Relaxed point defects in Pb4Sn2Sb2O13 (C2221)

Each is one defect in a periodic cell, named by the atoms that it adds and removes. Nearby atoms may have rearranged, and its site needn't be the most stable one. Unless it was free, the lattice is the bulk crystal's, which may come from another functional.

O in place of one Sn atom (O53Pb16Sb8Sn7, charge +1, atomic moments summing to 2.6 μB), loosely relaxed in r2SCAN:
84
Lattice="0 -10.6005 0 -10.6025 0 0 0 0 -10.618" pbc="T T T"
O -4.845 -5.28 -10.586
O -2.696 -3.182 -10.559
O -7.852 -8.343 -10.522
O -5.209 -8.071 -10.027
O -0.042 -2.615 -10.034
Pb -9.168 -6.871 -9.459
Sb -6.61 -9.237 -9.292
Pb -1.455 -9.245 -9.291
Sn -3.989 -6.598 -9.289
Pb -6.557 -4.118 -9.302
Sb -1.327 -3.919 -9.268
Pb -4.036 -1.377 -9.29
Sn -9.249 -1.326 -9.275
O -7.916 -10.542 -8.555
O -2.583 -5.264 -8.499
O -7.375 -7.962 -7.965
O -5.325 -5.806 -7.977
O -10.597 -4.678 -7.982
O -2.074 -2.614 -7.994
O -0.003 -0.453 -8.034
O -5.314 -9.984 -7.937
O -3.25 -7.917 -7.874
O -8.509 -2.626 -7.912
O -2.697 -10.543 -7.381
O -8 -5.27 -7.423
Pb -9.378 -9.237 -6.671
Pb -1.358 -6.609 -6.704
Sb -9.266 -3.965 -6.663
Pb -4.026 -3.943 -6.651
Pb -6.628 -1.333 -6.65
Sb -3.989 -9.253 -6.597
Sn -6.622 -6.614 -6.633
Sn -1.283 -1.28 -6.639
O -10.58 -2.702 -5.902
O -5.338 -8.038 -5.819
O -7.983 -10.547 -5.354
O -4.687 -10.594 -5.279
O -2.663 -8.472 -5.334
O -7.995 -7.389 -5.328
O -10.015 -5.299 -5.321
O -5.752 -5.306 -5.316
O -2.664 -5.262 -5.348
O -7.957 -3.182 -5.346
O -2.628 -2.094 -5.276
O -0.428 -10.587 -5.241
O -10.562 -7.921 -4.7
O -5.284 -2.564 -4.739
Sn -1.337 -9.241 -4.004
Sb -9.261 -6.622 -3.982
Pb -4.08 -6.54 -3.956
Sn -6.591 -3.991 -3.99
Pb -1.328 -3.944 -4.023
Pb -9.174 -1.389 -3.952
Sb -3.937 -1.335 -3.987
Pb -6.9 -9.203 -3.919
O -8.031 -5.271 -3.233
O -2.596 -0.058 -3.21
O -8.418 -7.936 -2.787
O -5.263 -4.816 -2.706
O -3.226 -2.685 -2.703
O -10.584 -5.923 -2.64
O -7.334 -2.698 -2.605
O -5.139 -0.61 -2.596
O -1.916 -8.065 -2.461
O -10.518 -10.234 -2.393
O -7.714 -0.087 -2.448
O -2.605 -5.351 -2.11
Pb -3.971 -9.226 -1.379
Pb -6.72 -6.846 -1.36
Pb -9.248 -3.949 -1.363
Sb -6.594 -1.31 -1.391
O -9.801 -9.859 -1.296
Sb -1.309 -6.585 -1.281
Sn -4.03 -4.016 -1.331
Pb -1.495 -1.533 -1.328
O -5.332 -2.579 -0.571
O -10.576 -7.69 -0.356
O -10.308 -10.508 -0.169
O -8.046 -1.949 -0.174
O -5.924 -10.571 -0.035
O -2.645 -7.366 -0.016
O -7.999 -5.396 -0.043
O -0.63 -5.144 -0.048
O -2.753 -0.041 -0.024

O in place of one Sn atom (O53Pb16Sb8Sn7, charge -1, atomic moments summing to 0.9 μB), loosely relaxed in r2SCAN:
84
Lattice="0 -10.6005 0 -10.6025 0 0 0 0 -10.618" pbc="T T T"
O -0.651 -5.272 -10.615
O -2.64 -3.182 -10.595
O -10.34 -0.104 -10.577
O -2.632 -0.016 -10.616
O -7.861 -8.326 -10.513
O -5.264 -8.041 -10.029
O -10.598 -2.756 -10.043
Pb -1.083 -9.346 -9.396
Pb -9.207 -6.846 -9.354
Sb -6.657 -9.249 -9.297
Sn -4.007 -6.61 -9.278
Pb -6.591 -4.021 -9.287
Sb -1.34 -3.954 -9.275
Sn -9.308 -1.288 -9.315
Pb -3.941 -1.321 -9.245
O -7.918 -10.566 -8.524
O -2.64 -5.239 -8.51
O -5.314 -9.989 -7.976
O -5.346 -5.805 -7.969
O -2.065 -2.591 -8.037
O -7.373 -7.998 -7.916
O -3.263 -7.901 -7.886
O -0.043 -4.664 -7.936
O -8.548 -2.614 -7.914
O -10.555 -0.49 -7.884
O -2.747 -10.594 -7.373
O -8.01 -5.25 -7.372
Sb -4.004 -9.251 -6.65
Pb -1.403 -6.664 -6.725
Pb -4.077 -3.992 -6.663
Sb -9.295 -3.934 -6.653
Pb -6.673 -1.409 -6.651
Pb -9.31 -9.347 -6.614
Sn -6.642 -6.628 -6.615
Sn -1.305 -1.294 -6.617
O -5.309 -8.011 -5.866
O -0.006 -2.704 -5.87
O -2.691 -8.467 -5.377
O -4.7 -10.584 -5.272
O -5.763 -5.302 -5.315
O -2.714 -5.278 -5.341
O -10.044 -5.242 -5.315
O -7.965 -3.197 -5.326
O -2.654 -2.114 -5.278
O -7.931 -0.066 -5.294
O -0.479 -10.591 -5.25
O -7.985 -7.379 -5.224
O -0.085 -7.799 -4.792
O -5.312 -2.566 -4.72
Sb -9.348 -6.583 -4.052
Sn -1.37 -9.226 -4.049
Pb -4.103 -6.58 -3.975
Sn -6.611 -4.019 -3.97
Pb -1.394 -3.884 -3.998
Sb -3.938 -1.343 -3.975
Pb -6.605 -9.402 -3.843
Pb -9.19 -1.335 -3.815
O -8.024 -5.397 -3.208
O -2.633 -0.027 -3.223
O -10.323 -9.839 -2.809
O -8.695 -8.154 -2.825
O -5.266 -4.818 -2.687
O -3.222 -2.692 -2.731
O -2.033 -8.004 -2.565
O -10.574 -5.962 -2.605
O -7.354 -2.78 -2.553
O -5.197 -0.643 -2.616
O -7.773 -0.166 -2.332
O -2.6 -5.314 -2.131
O -9.6 -8.926 -2.015
Pb -3.896 -9.25 -1.32
Sb -1.376 -6.61 -1.314
Pb -9.228 -4 -1.329
Sn -4.003 -3.986 -1.334
Sb -6.629 -1.35 -1.335
Pb -6.581 -6.792 -1.211
Pb -1.155 -1.365 -1.207
O -5.313 -2.588 -0.564
O -0.121 -7.833 -0.446
O -2.733 -7.356 -0.078
O -7.97 -2.084 -0.056
O -5.937 -10.591 -0.012
O -7.936 -5.343 -0.001
O -4.872 -5.303 -0.002

O in place of one Sn atom (O53Pb16Sb8Sn7, charge -3, atomic moments summing to 0.9 μB), loosely relaxed in r2SCAN:
84
Lattice="0 -10.6005 0 -10.6025 0 0 0 0 -10.618" pbc="T T T"
O -4.816 -5.238 -10.602
O -2.629 -3.176 -10.582
O -0.308 -0.005 -10.603
O -7.82 -8.341 -10.487
O -5.183 -8.056 -10.015
O -10.489 -2.731 -10.026
Pb -1.467 -9.018 -9.427
Pb -9.271 -6.885 -9.445
Pb -6.6 -4.072 -9.358
Sb -6.588 -9.229 -9.279
Sn -3.99 -6.555 -9.3
Sb -1.284 -3.917 -9.307
Pb -3.96 -1.312 -9.324
Sn -9.173 -1.374 -9.242
O -7.797 -10.598 -8.487
O -2.563 -5.239 -8.524
O -2.032 -2.586 -8.055
O -5.231 -9.984 -7.987
O -5.288 -5.778 -7.962
O -7.288 -8.005 -7.912
O -3.206 -7.887 -7.92
O -10.598 -4.663 -7.949
O -8.434 -2.671 -7.885
O -10.449 -0.523 -7.943
O -2.668 -10.552 -7.445
O -7.974 -5.284 -7.406
Pb -9.377 -9.307 -6.703
Pb -4.025 -3.996 -6.684
Sn -1.251 -1.284 -6.685
Sb -3.931 -9.244 -6.642
Sn -6.591 -6.621 -6.626
Pb -1.286 -6.634 -6.644
Sb -9.233 -3.98 -6.636
Pb -6.68 -1.314 -6.568
O -5.203 -7.965 -5.889
O -10.596 -2.749 -5.918
O -0.449 -10.537 -5.401
O -2.595 -8.502 -5.373
O -7.901 -3.236 -5.364
O -4.664 -0.016 -5.367
O -8.045 -10.534 -5.298
O -7.945 -7.357 -5.296
O -9.997 -5.296 -5.307
O -5.713 -5.291 -5.327
O -2.633 -5.261 -5.344
O -2.599 -2.064 -5.289
O -10.591 -7.845 -4.755
O -5.282 -2.569 -4.762
Sn -1.262 -9.267 -3.982
Sb -9.242 -6.638 -3.973
Pb -4.034 -6.574 -3.959
Sn -6.58 -3.999 -3.982
Pb -1.283 -3.892 -4.039
Sb -3.961 -1.324 -4.03
Pb -6.863 -9.218 -3.789
Pb -9.332 -1.151 -3.747
O -2.757 -10.571 -3.253
O -8.002 -5.28 -3.228
O -3.205 -2.652 -2.756
O -0.114 -10.289 -2.733
O -8.498 -7.899 -2.733
O -10.583 -5.881 -2.674
O -5.188 -4.784 -2.735
O -2.041 -7.942 -2.614
O -5.205 -0.643 -2.644
O -7.278 -2.781 -2.532
O -7.8 -0.145 -2.287
O -2.562 -5.308 -2.117
Pb -1.468 -1.172 -1.57
Pb -4.101 -9.137 -1.403
Pb -6.859 -6.843 -1.379
Pb -9.278 -3.888 -1.363
Sb -6.596 -1.345 -1.373
Sb -1.293 -6.616 -1.347
Sn -3.963 -3.98 -1.342
O -5.235 -2.537 -0.574
O -0.097 -7.793 -0.438
O -9.534 -10.541 -0.098
O -2.851 -10.463 -0.097
O -2.706 -7.338 -0.081
O -8.045 -5.329 -0.079
O -5.917 -10.563 -0.045
O -0.609 -5.202 -0.047
O -7.862 -2.143 -0.032

O in place of one Sn atom (O53Pb16Sb8Sn7, charge +3, atomic moments summing to 2.7 μB), loosely relaxed in r2SCAN:
84
Lattice="0 -10.6005 0 -10.6025 0 0 0 0 -10.618" pbc="T T T"
O -2.69 -3.245 -10.567
O -10.378 -0.119 -10.521
O -2.626 -0.066 -10.547
O -5.219 -8.014 -10.131
O -10.581 -2.82 -10.062
Sb -6.659 -9.197 -9.37
Pb -1.115 -9.393 -9.299
Pb -9.147 -6.735 -9.273
Sn -3.979 -6.625 -9.252
Sb -1.343 -3.99 -9.291
Pb -6.567 -3.905 -9.269
Sn -9.327 -1.297 -9.307
Pb -3.903 -1.399 -9.202
O -7.944 -10.495 -8.63
O -2.617 -5.28 -8.492
O -5.345 -9.93 -8.009
O -7.385 -7.923 -8.011
O -0.03 -4.709 -7.961
O -2.056 -2.608 -8.05
O -3.274 -7.911 -7.86
O -5.331 -5.821 -7.945
O -8.531 -2.633 -7.935
O -10.563 -0.498 -7.853
O -2.749 -10.591 -7.377
O -8.062 -5.323 -7.381
Sb -4.028 -9.266 -6.658
Pb -1.421 -6.659 -6.742
Sb -9.308 -3.943 -6.671
Pb -6.681 -1.39 -6.71
Pb -9.394 -9.357 -6.624
Sn -6.645 -6.639 -6.605
Pb -4.101 -4 -6.643
Sn -1.323 -1.315 -6.604
O -0.01 -2.716 -5.871
O -5.362 -8.055 -5.777
O -2.746 -8.463 -5.353
O -8.003 -0.111 -5.385
O -4.77 -10.591 -5.282
O -10.057 -5.258 -5.327
O -5.78 -5.338 -5.265
O -2.7 -5.27 -5.349
O -8.001 -3.271 -5.31
O -2.687 -2.1 -5.269
O -0.509 -10.593 -5.215
O -7.96 -7.454 -5.106
O -5.348 -2.605 -4.695
O -10.575 -7.933 -4.647
Sb -9.374 -6.54 -4.074
Pb -6.617 -9.439 -3.98
Sn -1.441 -9.251 -4.018
Pb -4.064 -6.594 -3.998
Pb -1.429 -3.833 -3.984
Sb -3.994 -1.356 -3.976
Sn -6.648 -4.047 -3.945
Pb -9.257 -1.357 -3.915
O -2.737 -0.016 -3.191
O -7.988 -5.572 -3.065
O -2.29 -7.883 -2.692
O -3.305 -2.712 -2.742
O -0.012 -5.982 -2.633
O -5.416 -4.963 -2.55
O -7.413 -2.74 -2.6
O -5.259 -0.56 -2.644
O -5.491 -7.883 -2.501
O -0.159 -9.788 -2.42
O -7.838 -0.066 -2.415
O -2.698 -5.292 -2.165
O -10.026 -8.729 -1.841
Sb -1.467 -6.589 -1.388
Sb -6.686 -1.305 -1.383
Sn -4.05 -3.955 -1.325
Pb -9.275 -3.939 -1.3
Pb -3.95 -9.337 -1.249
Pb -1.137 -1.31 -1.225
Pb -6.477 -6.572 -1.104
O -0.185 -8.113 -0.803
O -5.382 -2.577 -0.598
O -5.958 -10.504 -0.117
O -7.744 -8.102 -0.07
O -2.678 -7.403 -0.066
O -8.005 -2.048 -0.098
O -0.662 -5.377 -0.023
O -7.854 -5.265 -0.004
O -4.9 -5.347 -0.005

Pb in place of one O atom (O51Pb17Sb8Sn8, charge +2), loosely relaxed in r2SCAN:
84
Lattice="0 -10.6005 0 -10.6025 0 0 0 0 -10.618" pbc="T T T"
O -7.914 -8.556 -10.581
O -2.593 -7.368 -10.61
O -0.547 -5.308 -10.597
O -10.093 -0.065 -10.597
O -5.912 -0.068 -10.601
O -8.191 -5.209 -10.488
O -2.634 -3.278 -10.54
O -5.199 -8.101 -9.999
O -0.005 -2.718 -10.011
Pb -1.288 -9.495 -9.277
Sb -6.589 -9.29 -9.277
Sb -1.298 -4.004 -9.26
Pb -9.315 -6.723 -9.163
Sn -3.954 -6.658 -9.161
Pb -6.66 -4.005 -9.241
Pb -3.833 -1.495 -9.203
Sn -9.246 -1.335 -9.241
O -7.861 -10.596 -8.491
O -2.554 -5.304 -8.461
O -7.341 -7.955 -8.032
O -2.026 -2.663 -7.996
O -10.593 -0.512 -7.955
O -5.275 -10.035 -7.939
O -3.154 -8.009 -7.873
O -5.278 -5.806 -7.926
O -10.573 -4.707 -7.942
O -8.494 -2.682 -7.905
O -8.009 -5.309 -7.417
O -2.685 -0.053 -7.383
Pb -4.009 -3.923 -6.755
Pb -1.237 -6.69 -6.729
Sn -6.631 -6.641 -6.652
Pb -9.316 -9.332 -6.606
Sb -3.941 -9.332 -6.627
Sb -9.237 -3.982 -6.613
Pb -6.614 -1.368 -6.621
Sn -1.264 -1.339 -6.599
O -5.261 -8.032 -5.908
O -10.572 -2.752 -5.856
O -2.542 -5.214 -5.546
O -2.644 -8.565 -5.328
O -7.934 -7.437 -5.252
O -9.996 -5.339 -5.326
O -5.781 -5.31 -5.344
O -7.927 -3.244 -5.33
O -2.622 -2.151 -5.273
O -7.924 -0.009 -5.267
O -4.692 -0.041 -5.284
O -0.434 -0.019 -5.28
O -10.6 -7.911 -4.723
O -5.274 -2.618 -4.721
Pb -3.992 -6.572 -4.466
Sb -9.283 -6.666 -4.005
Sn -6.586 -4.021 -3.961
Pb -1.324 -3.939 -4.045
Sb -3.936 -1.402 -3.994
Pb -6.626 -9.259 -3.946
Sn -1.301 -9.311 -3.942
Pb -9.311 -1.319 -3.942
O -8.027 -5.347 -3.226
O -2.683 -0.089 -3.22
O -8.553 -7.977 -2.684
O -3.182 -2.69 -2.686
O -10.595 -10.154 -2.617
O -10.557 -5.931 -2.633
O -5.28 -4.845 -2.64
O -7.351 -2.71 -2.58
O -5.226 -0.687 -2.578
O -1.999 -8.026 -2.502
O -7.861 -0.067 -2.105
O -2.617 -5.452 -2.015
Pb -4.256 -7.187 -1.605
Sn -9.27 -9.356 -1.308
Sb -1.202 -6.676 -1.291
Pb -7.127 -6.548 -1.34
Sn -3.982 -3.981 -1.326
Pb -9.365 -3.843 -1.301
Sb -6.645 -1.408 -1.301
Pb -3.804 -10.038 -1.151
Pb -1.176 -1.394 -1.238
O -10.53 -7.923 -0.499
O -5.293 -2.622 -0.525
O -4.713 -5.451 -0.047
O -7.96 -2.148 -0.018

Pb in place of one O atom (O51Pb17Sb8Sn8, charge +4), loosely relaxed in r2SCAN:
84
Lattice="0 -10.6005 0 -10.6025 0 0 0 0 -10.618" pbc="T T T"
O -7.942 -8.503 -10.573
O -7.971 -5.341 -10.611
O -4.884 -5.335 -10.599
O -0.604 -5.279 -10.615
O -2.704 -3.214 -10.573
O -5.26 -8.044 -10.04
O -0.034 -2.666 -10.037
Pb -1.333 -9.452 -9.391
Sb -6.613 -9.274 -9.297
Sn -3.987 -6.612 -9.25
Pb -6.591 -4.057 -9.266
Sb -1.342 -3.942 -9.294
Pb -9.256 -6.702 -9.231
Sn -9.276 -1.316 -9.25
Pb -4.087 -1.515 -8.557
O -7.877 -10.585 -8.513
O -2.599 -5.26 -8.508
O -5.262 -9.977 -7.974
O -7.344 -7.945 -8.029
O -0.01 -4.657 -7.967
O -2.044 -2.592 -8.015
O -0.043 -0.396 -8.013
O -3.149 -7.976 -7.944
O -5.291 -5.799 -7.934
O -8.543 -2.615 -7.874
O -8.004 -5.271 -7.426
O -2.754 -0.04 -7.394
Pb -9.359 -9.229 -6.651
Pb -1.326 -6.69 -6.681
Sb -3.967 -9.225 -6.631
Sn -6.632 -6.625 -6.646
Pb -4.094 -4.1 -6.618
Sb -9.28 -3.976 -6.644
Pb -6.757 -1.399 -6.637
Sn -1.257 -1.31 -6.616
O -5.272 -7.977 -5.881
O -10.566 -2.702 -5.865
O -2.631 -8.511 -5.36
O -2.676 -5.336 -5.352
O -7.95 -3.198 -5.351
O -8.004 -0.002 -5.359
O -4.716 -10.583 -5.336
O -0.44 -10.593 -5.3
O -7.947 -7.401 -5.264
O -10.009 -5.284 -5.294
O -5.763 -5.295 -5.312
O -2.623 -2.105 -5.262
O -10.594 -7.88 -4.724
O -5.29 -2.575 -4.733
Pb -4.089 -6.58 -4.072
Pb -9.295 -1.35 -4.09
Sb -3.964 -1.313 -4.065
Sn -1.311 -9.285 -3.97
Pb -6.699 -9.23 -4.004
Sb -9.273 -6.635 -3.989
Sn -6.607 -3.969 -3.973
Pb -1.333 -3.99 -4.021
O -8.001 -5.317 -3.2
O -2.734 -0.013 -3.207
O -8.515 -7.926 -2.697
O -5.298 -4.819 -2.67
O -10.599 -10.071 -2.627
O -2.031 -7.959 -2.572
O -10.561 -5.912 -2.627
O -7.383 -2.661 -2.602
O -3.281 -2.548 -2.586
O -5.23 -0.627 -2.567
O -2.566 -5.332 -2.136
O -7.922 -0.007 -2.135
Pb -4.061 -8.592 -1.496
Pb -0.611 -1.435 -1.49
Pb -6.664 -6.582 -1.371
Pb -9.21 -4.04 -1.376
Sn -9.272 -9.23 -1.334
Sb -1.289 -6.613 -1.323
Sn -3.987 -4.11 -1.319
Sb -6.727 -1.328 -1.324
Pb -3.602 -1.002 -0.943
O -5.254 -2.521 -0.613
O -0.044 -7.913 -0.485
O -2.704 -7.356 -0.096
O -7.986 -2.115 -0.039
O -10.125 -0.041 -0.047
O -5.914 -0.02 -0.016

Pb in place of one O atom (O51Pb17Sb8Sn8, charge -2), relaxed in r2SCAN:
84
Lattice="0 -10.6005 0 -10.6025 0 0 0 0 -10.618" pbc="T T T"
O -7.975 -8.5 -10.574
O -2.697 -3.316 -10.531
O -5.342 -8.015 -10.059
O -0.023 -2.737 -10.038
Sb -6.648 -9.279 -9.301
Pb -9.241 -6.678 -9.284
Sn -4.001 -6.631 -9.303
Pb -6.588 -4.037 -9.292
Sb -1.345 -3.993 -9.287
Sn -9.289 -1.332 -9.294
Pb -1.022 -9.09 -9.069
Pb -4.198 -1.68 -8.983
O -7.91 -10.587 -8.501
O -2.589 -5.324 -8.5
O -5.327 -9.997 -7.963
O -7.378 -7.953 -8.019
O -5.307 -5.824 -7.967
O -0.005 -4.701 -7.968
O -2.075 -2.691 -7.983
O -0.002 -0.523 -7.965
O -3.236 -7.973 -7.941
O -8.546 -2.661 -7.923
O -8.022 -5.297 -7.407
O -2.745 -0.029 -7.339
Pb -9.329 -9.305 -6.649
Sb -3.98 -9.282 -6.648
Pb -1.35 -6.676 -6.646
Sn -6.625 -6.63 -6.646
Sb -9.281 -3.977 -6.648
Pb -4.041 -4.029 -6.638
Pb -6.666 -1.374 -6.641
Sn -1.323 -1.328 -6.64
O -5.292 -8.018 -5.895
O -10.592 -2.723 -5.893
O -2.653 -8.501 -5.378
O -7.957 -3.234 -5.364
O -7.938 -10.591 -5.313
O -7.955 -7.389 -5.269
O -9.999 -5.31 -5.319
O -5.804 -5.312 -5.313
O -2.662 -5.305 -5.311
O -2.657 -2.115 -5.264
O -4.746 -0.01 -5.32
O -0.472 -0.007 -5.323
O -10.597 -7.889 -4.744
O -5.299 -2.594 -4.742
Sn -1.322 -9.291 -3.999
Pb -6.664 -9.249 -3.982
Sb -9.278 -6.642 -3.989
Pb -4.051 -6.576 -4.019
Sn -6.622 -3.986 -3.986
Pb -1.364 -3.935 -3.971
Pb -9.316 -1.32 -4.005
Sb -3.98 -1.337 -3.987
O -2.754 -10.579 -3.308
O -8.014 -5.327 -3.23
O -10.596 -10.096 -2.683
O -8.545 -7.958 -2.711
O 0 -5.92 -2.665
O -5.305 -4.796 -2.666
O -3.236 -2.656 -2.71
O -5.323 -0.625 -2.669
O -2.071 -7.933 -2.648
O -7.382 -2.662 -2.619
O -2.582 -5.294 -2.138
O -7.899 -0.026 -2.136
Pb -4.176 -8.91 -1.658
Pb -0.952 -1.52 -1.543
Pb -6.585 -6.593 -1.355
Pb -9.245 -3.945 -1.353
Sn -9.291 -9.289 -1.34
Sb -1.341 -6.627 -1.348
Sn -3.995 -3.986 -1.331
Sb -6.647 -1.341 -1.334
O -0.028 -7.889 -0.588
O -5.345 -2.61 -0.575
O -2.712 -7.303 -0.116
O -7.969 -2.128 -0.058
O -7.94 -5.323 -0.028
O -4.864 -5.309 -0.01
O -0.6 -5.313 -0.006
O -10.037 -0.033 -0.03
O -6.008 -0.014 -0.004
Pb -2.738 -0.02 -0.025

Pb in place of one O atom (O51Pb17Sb8Sn8, charge +3, atomic moments summing to 0.6 μB), loosely relaxed in r2SCAN:
84
Lattice="0 -10.6005 0 -10.6025 0 0 0 0 -10.618" pbc="T T T"
O -7.955 -8.506 -10.57
O -7.982 -5.319 -10.577
O -4.869 -5.301 -10.594
O -0.596 -5.295 -10.611
O -2.672 -3.215 -10.555
O -5.284 -8.024 -10.046
O -0.005 -2.696 -10.013
Pb -1.305 -9.486 -9.357
Sb -6.619 -9.271 -9.3
Sn -3.991 -6.611 -9.261
Sb -1.332 -3.965 -9.285
Pb -9.26 -6.71 -9.239
Pb -6.588 -4.052 -9.244
Sn -9.255 -1.327 -9.238
Pb -4.012 -1.532 -8.642
O -7.873 -10.587 -8.504
O -2.591 -5.28 -8.505
O -5.251 -9.987 -8.001
O -7.35 -7.954 -8.022
O -0.002 -4.678 -7.959
O -2.028 -2.629 -7.986
O -0.029 -0.441 -7.996
O -3.171 -7.977 -7.95
O -5.295 -5.805 -7.939
O -8.53 -2.634 -7.872
O -8.005 -5.283 -7.42
O -2.735 -0.042 -7.383
Pb -1.333 -6.703 -6.689
Pb -9.341 -9.25 -6.632
Sb -3.971 -9.233 -6.644
Sn -6.629 -6.632 -6.643
Pb -4.074 -4.091 -6.629
Sb -9.273 -3.984 -6.636
Pb -6.722 -1.396 -6.637
Sn -1.255 -1.321 -6.601
O -5.279 -7.994 -5.882
O -10.565 -2.716 -5.86
O -2.635 -8.519 -5.371
O -2.638 -5.315 -5.369
O -4.73 0 -5.365
O -0.444 -10.596 -5.294
O -7.954 -7.405 -5.268
O -10.01 -5.295 -5.292
O -5.772 -5.299 -5.315
O -7.95 -3.207 -5.345
O -2.628 -2.118 -5.264
O -7.979 -0.007 -5.337
O -10.593 -7.892 -4.724
O -5.284 -2.6 -4.75
Pb -4.063 -6.558 -4.079
Sb -3.978 -1.322 -4.081
Sn -1.318 -9.288 -3.968
Pb -6.677 -9.232 -3.989
Sb -9.274 -6.645 -3.987
Sn -6.61 -3.979 -3.975
Pb -1.314 -3.986 -4.019
Pb -9.302 -1.336 -4.05
O -2.774 -10.591 -3.254
O -8.003 -5.325 -3.205
O -8.519 -7.937 -2.698
O -5.287 -4.792 -2.663
O -0.029 -10.087 -2.606
O -2.045 -7.939 -2.597
O -10.566 -5.913 -2.633
O -7.392 -2.68 -2.597
O -3.282 -2.497 -2.571
O -5.302 -0.633 -2.644
O -2.561 -5.304 -2.126
O -7.945 -0.023 -2.142
Pb -4.109 -8.549 -1.522
Pb -6.67 -6.555 -1.365
Pb -9.223 -4.031 -1.357
Pb -0.679 -1.46 -1.391
Sn -9.282 -9.241 -1.336
Sb -1.299 -6.615 -1.329
Sn -3.976 -4.059 -1.311
Sb -6.737 -1.335 -1.335
Pb -3.63 -0.813 -0.989
O -5.227 -2.466 -0.617
O -0.049 -7.914 -0.511
O -2.718 -7.351 -0.111
O -7.974 -2.128 -0.032
O -10.088 -0.045 -0.021
O -5.954 0 -0.043

Pb in place of one O atom (O51Pb17Sb8Sn8, charge -1, atomic moments summing to 0.6 μB), loosely relaxed in r2SCAN:
84
Lattice="0 -10.6005 0 -10.6025 0 0 0 0 -10.618" pbc="T T T"
O -7.981 -8.489 -10.567
O -2.709 -3.274 -10.505
O -5.338 -8.024 -10.065
O -0.027 -2.723 -10.028
Sb -6.651 -9.28 -9.3
Pb -9.25 -6.684 -9.272
Sn -3.997 -6.64 -9.307
Pb -6.596 -4.054 -9.283
Sb -1.344 -3.994 -9.285
Sn -9.265 -1.346 -9.281
Pb -1.009 -9.228 -9.202
Pb -4.205 -1.749 -8.865
O -7.922 -10.578 -8.488
O -2.583 -5.333 -8.508
O -5.328 -10.008 -7.968
O -7.377 -7.954 -8.02
O -3.228 -7.992 -7.96
O -5.301 -5.822 -7.967
O -10.601 -4.697 -7.974
O -2.073 -2.702 -7.968
O -0.009 -0.533 -7.98
O -8.526 -2.669 -7.915
O -8.02 -5.301 -7.414
O -2.752 -0.052 -7.385
Pb -9.34 -9.294 -6.652
Sb -3.977 -9.289 -6.662
Pb -1.34 -6.705 -6.677
Sn -6.62 -6.635 -6.648
Pb -4.02 -4.059 -6.606
Sb -9.28 -3.982 -6.646
Pb -6.676 -1.37 -6.618
Sn -1.323 -1.331 -6.632
O -5.284 -8.02 -5.899
O -10.585 -2.719 -5.895
O -2.642 -8.513 -5.397
O -7.958 -3.226 -5.359
O -7.979 -10.565 -5.315
O -7.954 -7.398 -5.274
O -10.001 -5.312 -5.322
O -5.8 -5.314 -5.312
O -2.575 -5.321 -5.316
O -4.732 -0.011 -5.324
O -0.465 -0.005 -5.326
O -2.648 -2.103 -5.245
O -10.59 -7.893 -4.743
O -5.292 -2.589 -4.738
Sn -1.321 -9.29 -4.006
Pb -6.667 -9.231 -3.99
Sb -9.275 -6.637 -3.995
Pb -4.038 -6.554 -4.042
Sn -6.617 -3.982 -3.984
Pb -1.351 -3.915 -3.951
Pb -9.318 -1.322 -4.013
Sb -3.978 -1.326 -3.973
O -2.76 -10.555 -3.274
O -8.013 -5.322 -3.225
O -10.597 -10.084 -2.67
O -8.525 -7.948 -2.719
O -2.062 -7.919 -2.66
O -10.594 -5.919 -2.662
O -5.296 -4.793 -2.666
O -3.23 -2.631 -2.685
O -5.32 -0.612 -2.658
O -7.38 -2.661 -2.617
O -2.579 -5.286 -2.125
O -7.909 -0.031 -2.144
Pb -4.162 -8.802 -1.714
Pb -0.886 -1.439 -1.472
Sn -9.267 -9.272 -1.353
Pb -6.592 -6.571 -1.353
Pb -9.242 -3.943 -1.356
Sb -1.335 -6.619 -1.35
Sn -3.993 -3.973 -1.323
Sb -6.649 -1.338 -1.333
O -0.031 -7.899 -0.594
O -5.341 -2.595 -0.563
O -2.716 -7.344 -0.136
O -7.982 -2.13 -0.068
Pb -2.991 -0.1 -0.095
O -7.982 -5.331 -0.011
O -4.855 -5.312 -0.009
O -0.601 -5.311 -0.005
O -10.038 -0.019 -0.016
O -6.035 -0.014 0
